Relaxed crystal structures

TaN (P-62m), relaxed in r2SCAN+rVV10:
{"group": "P-62m", "cell": {"a": 5.19, "c": 2.904}, "sites": [["Ta", "1a", 0, 0, 0], ["Ta", "2d", "1/3", "2/3", 0.5], ["N", "3f", 0.3927, 0, 0]]}

Ta6Mo (C2/m), relaxed in r2SCAN+rVV10:
{"group": "C2/m", "cell": {"a": 10.358, "b": 3.249, "c": 7.36, "beta": 98.33}, "sites": [["Ta", "4i", 0.1429, 0, 0.4346], ["Ta", "4i", 0.295, 0, 0.8604], ["Ta", "4i", 0.4283, 0, 0.2767], ["Mo", "2a", 0, 0, 0]]}

Ta5Mo (P4/mmm), relaxed in r2SCAN+rVV10:
{"group": "P4/mmm", "cell": {"a": 3.255, "c": 9.862}, "sites": [["Ta", "1a", 0, 0, 0], ["Ta", "2g", 0, 0, 0.342], ["Ta", "2h", 0.5, 0.5, 0.1672], ["Mo", "1d", 0.5, 0.5, 0.5]]}

TaMo (Cmmm), relaxed in r2SCAN+rVV10:
{"group": "Cmmm", "cell": {"a": 3.212, "b": 4.644, "c": 4.439}, "sites": [["Ta", "2a", 0, 0, 0], ["Mo", "2c", 0.5, 0, 0.5]]}

TaMo2 (I4/mmm), relaxed in r2SCAN+rVV10:
{"group": "I4/mmm", "cell": {"a": 3.181, "c": 9.608}, "sites": [["Ta", "2a", 0, 0, 0], ["Mo", "4e", 0, 0, 0.3292]]}
